Relaxed surfaces of Ni5Ta4O15 (R-3)

Miller indices refer to the conventional cell with roughly a = 5.1 Å, c = 69.3 Å. A slab's termination, or an adsorbate's site, needn't be the most stable one. Unless it was free, the lattice is the bulk crystal's, which may come from another functional.

A (0001) slab with OH added as an adsorbate (1 H, 10 Ni, 31 O and 8 Ta atoms, net moment 1 μB), relaxed in r2SCAN with the first 39 atoms held:
50
Lattice="5.0908 0 0 -2.5454 4.4087 0 0 0 38.0669" pbc="T T F"
Ni 0 0 6.739
O 0.88 1.56 7.193
O -1.635 2.867 7.193
O 0.755 4.391 7.193
Ta 2.545 1.47 8.107
Ni 0 2.939 8.439
O 1.665 0.145 9.477
O 4.133 1.37 9.477
O 1.838 2.895 9.477
Ta 0 0 10.697
Ni 2.545 1.47 10.865
O 0.738 1.456 11.734
O -1.653 3.042 11.734
O 0.915 4.32 11.734
Ta 0 2.939 12.971
O -0.862 1.759 14.219
O 1.453 2.782 14.219
O -0.591 4.276 14.219
Ni 2.545 1.47 15.162
Ta 0 2.939 15.782
O 3.328 0.055 16.608
O 0.929 1.499 16.608
O 3.379 2.855 16.608
Ni 0 0 17.636
Ni 2.545 1.47 17.932
O -0.783 1.414 18.96
O 1.712 3.024 18.96
O -0.929 4.38 18.96
Ta 0 2.939 19.786
Ni 0 0 20.406
O 0.591 1.602 21.349
O -1.453 3.096 21.349
O 0.862 4.119 21.349
Ta 0 2.939 22.597
O 1.808 0.013 23.834
O 4.175 1.559 23.834
O 1.653 2.837 23.834
Ni 0 0 24.703
Ta 2.545 1.47 24.871
O 3.501 0.086 26.082
O 0.863 1.329 26.082
O 3.259 2.99 26.081
Ni -0.012 2.942 27.123
Ta -0.009 0.018 27.461
O -0.825 1.48 28.342
O 1.656 2.97 28.329
O -0.859 4.364 28.337
Ni 2.492 1.481 29.066
O 2.697 1.468 30.825
H 3.625 1.536 31.083

A (0001) slab (10 Ni, 30 O and 8 Ta atoms), relaxed in r2SCAN with the first 39 atoms held:
48
Lattice="5.0908 0 0 -2.5454 4.4087 0 0 0 38.0669" pbc="T T F"
Ni 0 0 6.739
O 0.88 1.56 7.193
O -1.635 2.867 7.193
O 0.755 4.391 7.193
Ta 2.545 1.47 8.107
Ni 0 2.939 8.439
O 1.665 0.145 9.477
O 4.133 1.37 9.477
O 1.838 2.895 9.477
Ta 0 0 10.697
Ni 2.545 1.47 10.865
O 0.738 1.456 11.734
O -1.653 3.042 11.734
O 0.915 4.32 11.734
Ta 0 2.939 12.971
O -0.862 1.759 14.219
O 1.453 2.782 14.219
O -0.591 4.276 14.219
Ni 2.545 1.47 15.162
Ta 0 2.939 15.782
O 3.328 0.055 16.608
O 0.929 1.499 16.608
O 3.379 2.855 16.608
Ni 0 0 17.636
Ni 2.545 1.47 17.932
O -0.783 1.414 18.96
O 1.712 3.024 18.96
O -0.929 4.38 18.96
Ta 0 2.939 19.786
Ni 0 0 20.406
O 0.591 1.602 21.349
O -1.453 3.096 21.349
O 0.862 4.119 21.349
Ta 0 2.939 22.597
O 1.808 0.013 23.834
O 4.175 1.559 23.834
O 1.653 2.837 23.834
Ni 0 0 24.703
Ta 2.545 1.47 24.871
O 3.502 0.099 26.09
O 0.878 1.323 26.091
O 3.251 2.983 26.091
Ni -0.002 2.94 27.13
Ta -0.002 0.002 27.461
O -0.757 1.488 28.376
O 1.633 3.012 28.373
O -0.882 4.318 28.374
Ni 2.543 1.47 28.828

A (0001) slab (10 Ni, 30 O and 8 Ta atoms), relaxed in HSE06+D4 with the first 39 atoms held:
48
Lattice="5.0908 0 0 -2.5454 4.4087 0 0 0 38.0669" pbc="T T F"
Ni 0 0 6.739
O 0.88 1.56 7.193
O -1.635 2.867 7.193
O 0.755 4.391 7.193
Ta 2.545 1.47 8.107
Ni 0 2.939 8.439
O 1.665 0.145 9.477
O 4.133 1.37 9.477
O 1.838 2.895 9.477
Ta 0 0 10.697
Ni 2.545 1.47 10.865
O 0.738 1.456 11.734
O -1.653 3.042 11.734
O 0.915 4.32 11.734
Ta 0 2.939 12.971
O -0.862 1.759 14.219
O 1.453 2.782 14.219
O -0.591 4.276 14.219
Ni 2.545 1.47 15.162
Ta 0 2.939 15.782
O 3.328 0.055 16.608
O 0.929 1.499 16.608
O 3.379 2.855 16.608
Ni 0 0 17.636
Ni 2.545 1.47 17.932
O -0.783 1.414 18.96
O 1.712 3.024 18.96
O -0.929 4.38 18.96
Ta 0 2.939 19.786
Ni 0 0 20.406
O 0.591 1.602 21.349
O -1.453 3.096 21.349
O 0.862 4.119 21.349
Ta 0 2.939 22.597
O 1.808 0.013 23.834
O 4.175 1.559 23.834
O 1.653 2.837 23.834
Ni 0 0 24.703
Ta 2.545 1.47 24.871
O 3.507 0.114 26.088
O 0.891 1.314 26.088
O 3.238 2.98 26.088
Ni 0 2.939 27.101
Ta 0 0 27.455
O -0.747 1.479 28.362
O 1.638 3.022 28.362
O -0.891 4.316 28.362
Ni 2.545 1.47 28.806
